Relaxed surfaces of CaAlBi (I4/mmm)

Miller indices refer to the conventional cell with roughly a = 4.4 Å, c = 17.1 Å. A slab's termination, or an adsorbate's site, needn't be the most stable one. Unless it was free, the lattice is the bulk crystal's, which may come from another functional.

A (001) slab (4 Al, 4 Bi and 4 Ca atoms), relaxed in r2SCAN+rVV10:
12
Lattice="4.501 0 0 0 4.501 0 0 0 27.6173" pbc="T T F"
Ca 0 0 7.597
Bi 2.251 2.251 7.561
Al 2.251 0 9.865
Al 0 2.251 9.865
Bi 2.251 2.251 12.084
Ca 0 0 12.247
Ca 2.251 2.251 15.37
Bi 0 0 15.534
Al 2.251 0 17.752
Al 0 2.251 17.752
Ca 2.251 2.251 20.02
Bi 0 0 20.056
